Relaxed surfaces of Co3ZnN (Pm-3m)

Miller indices refer to the conventional cell with roughly a = 3.7 Å. A slab's termination, or an adsorbate's site, needn't be the most stable one. Unless it was free, the lattice is the bulk crystal's, which may come from another functional.

A (100) slab (9 Co, 3 N and 3 Zn atoms, net moment 11.7 μB), relaxed in r2SCAN with the first 5 atoms held:
15
Lattice="3.7196 0 0 0 3.7196 0 0 0 23.3189" pbc="T T F"
Co 1.86 0 10.73
Co 0 1.86 10.73
N 1.86 1.86 10.73
Zn 0 0 12.589
Co 1.86 1.86 12.589
N 1.86 1.86 6.96
Co 1.86 0 7.111
Co 0 1.86 7.111
Zn 0 0 8.89
Co 1.86 1.86 8.851
N 1.86 1.86 14.446
Co 1.86 0 14.459
Co 0 1.86 14.459
Zn 0 0 16.33
Co 1.86 1.86 16.27

A (111) slab (30 Co, 10 N and 10 Zn atoms, net moment 41.1 μB), relaxed in r2SCAN:
50
Lattice="5.2603 0 0 0 9.111 0 0 0 24.7575" pbc="T T F"
N 0 0.011 7.067
Co 1.264 0.745 8.067
Co 3.996 0.745 8.067
Zn 0 3.075 8.051
Zn 2.63 7.565 8.108
Co 0 7.659 8.075
Co 2.63 3.147 8.169
Co 1.417 5.251 8.176
Co 3.843 5.251 8.176
N 2.63 1.519 9.107
N 0 6.068 9.09
Zn 0 0.002 10.245
Co 2.63 0.018 10.223
Co 1.326 2.28 10.236
Co 3.934 2.28 10.236
Co 0 4.559 10.242
Co 1.3 6.817 10.232
Co 3.961 6.817 10.232
Zn 2.63 4.554 10.318
N 0 3.04 11.304
N 2.63 7.586 11.28
Co 0 1.519 12.379
Zn 2.63 1.519 12.379
Co 1.31 3.794 12.404
Co 3.951 3.794 12.404
Zn 0 6.074 12.379
Co 2.63 6.074 12.379
Co 1.31 8.354 12.354
Co 3.951 8.354 12.354
N 2.63 4.562 13.478
N 0 9.108 13.453
Zn 2.63 7.594 14.439
Co 1.326 0.757 14.522
Co 3.934 0.757 14.522
Zn 0 3.035 14.513
Co 2.63 3.019 14.535
Co 1.3 5.332 14.526
Co 3.961 5.332 14.526
Co 0 7.589 14.516
N 2.63 1.518 15.65
N 0 6.08 15.667
Zn 2.63 4.584 16.65
Co 1.417 6.897 16.582
Co 3.843 6.897 16.582
Co 2.63 9.001 16.588
Co 1.264 2.292 16.691
Co 3.996 2.292 16.691
Co 0 4.489 16.683
Zn 0 9.073 16.706
N 0 3.026 17.691

A (211) slab (21 Co, 7 N and 7 Zn atoms, net moment 28.4 μB), relaxed in r2SCAN with the first 12 atoms held:
35
Lattice="5.2603 0 0 0 6.4425 0 0 0 24.6496" pbc="T T F"
Co 1.315 4.295 10.806
Co 3.945 4.295 10.806
Co 0 0 11.566
Zn 2.63 0 11.566
N 2.63 3.221 11.566
Co 1.315 2.147 12.325
Co 3.945 2.147 12.325
N 0 1.074 13.084
Zn 0 4.295 13.084
Co 2.63 4.295 13.084
Co 1.315 0 13.843
Co 3.945 0 13.843
Zn 0 6.439 7.068
Co 2.63 6.217 7.153
Co 1.19 2.19 7.877
Co 4.07 2.19 7.877
N 2.63 1.135 8.422
Zn 2.63 4.214 8.487
Co 0 4.252 8.46
Co 1.334 0.01 9.307
Co 3.926 0.01 9.307
Co 2.63 2.126 10.045
N 0 5.352 10.029
Zn 0 2.174 10.113
Zn 2.63 2.184 14.54
Co 0 2.2 14.582
N 2.63 5.342 14.647
Co 1.254 4.313 15.383
Co 4.007 4.313 15.383
Co 2.63 0.118 16.09
Zn 0 6.43 16.07
N 0 3.23 16.202
Co 1.309 2.023 16.708
Co 3.951 2.023 16.708
N 2.63 1.227 17.513

A (310) slab (54 Co, 18 N and 18 Zn atoms, net moment 76.7 μB), relaxed in r2SCAN:
90
Lattice="7.4391 0 0 0 11.7623 0 0 0 24.6061" pbc="T T F"
Co 1.86 9.159 7.25
Co 5.579 4.223 7.318
N 5.579 2.313 7.496
Zn 4.012 7.942 7.479
Zn 7.147 7.942 7.479
N 1.86 2.259 7.561
Co 0.027 2.377 7.679
Co 3.693 2.377 7.679
Co 5.579 0.617 8.238
Co 1.86 6.903 8.154
Co 1.86 0.593 8.263
Co 5.579 6.331 8.298
N 1.86 10.534 8.59
Zn 0.109 4.811 8.685
Zn 3.61 4.811 8.685
N 5.579 10.584 8.683
Co 3.733 10.538 8.813
Co 7.426 10.538 8.813
Co 1.86 2.998 9.248
Co 5.579 2.942 9.298
Co 5.579 8.839 9.335
Co 1.86 8.874 9.552
Zn 3.738 1.174 9.958
Zn 7.421 1.174 9.958
N 1.86 7.077 10.006
Co 3.721 7.058 9.99
N 5.579 7.092 9.997
Co 7.437 7.058 9.99
Co 1.86 5.299 10.488
Co 5.579 11.149 10.509
Co 1.86 11.162 10.513
Co 5.579 5.308 10.558
Co 0.006 3.52 11.092
N 1.86 3.533 11.064
Co 3.713 3.52 11.092
N 5.579 3.528 11.067
Zn 3.757 9.401 11.194
Zn 7.402 9.401 11.194
Co 1.86 1.754 11.65
Co 5.579 1.761 11.703
Co 1.86 7.623 11.782
Co 5.579 7.672 11.752
Co 0 0 12.303
N 1.86 0.002 12.305
Co 3.72 0 12.303
Zn 0 5.881 12.303
Zn 3.72 5.881 12.303
N 5.579 11.76 12.301
Co 5.579 4.139 12.824
Co 1.86 4.09 12.855
Co 1.86 10.001 12.903
Co 5.579 10.008 12.956
Zn 0.037 2.361 13.412
Zn 3.682 2.361 13.412
N 1.86 8.235 13.539
Co 3.726 8.242 13.514
N 5.579 8.229 13.542
Co 7.433 8.242 13.514
Co 1.86 6.454 14.048
Co 1.86 0.614 14.098
Co 5.579 0.6 14.093
Co 5.579 6.463 14.118
Co 0.002 4.704 14.616
N 1.86 4.671 14.609
Co 3.718 4.704 14.616
N 5.579 4.686 14.6
Zn 0.018 10.588 14.648
Zn 3.701 10.588 14.648
Co 5.579 2.889 15.054
Co 1.86 2.923 15.271
Co 1.86 8.82 15.308
Co 5.579 8.764 15.358
Co 0.013 1.225 15.793
Co 3.706 1.225 15.793
N 1.86 1.178 15.923
Zn 3.829 6.951 15.921
Zn 7.33 6.951 15.921
N 5.579 1.229 16.016
Co 1.86 5.432 16.308
Co 5.579 11.169 16.343
Co 1.86 11.145 16.368
Co 5.579 4.86 16.452
Co 3.747 9.386 16.927
Co 7.412 9.386 16.927
N 5.579 9.503 17.045
Zn 0.292 3.821 17.127
Zn 3.427 3.821 17.127
N 1.86 9.449 17.11
Co 1.86 7.539 17.288
Co 5.579 2.603 17.356
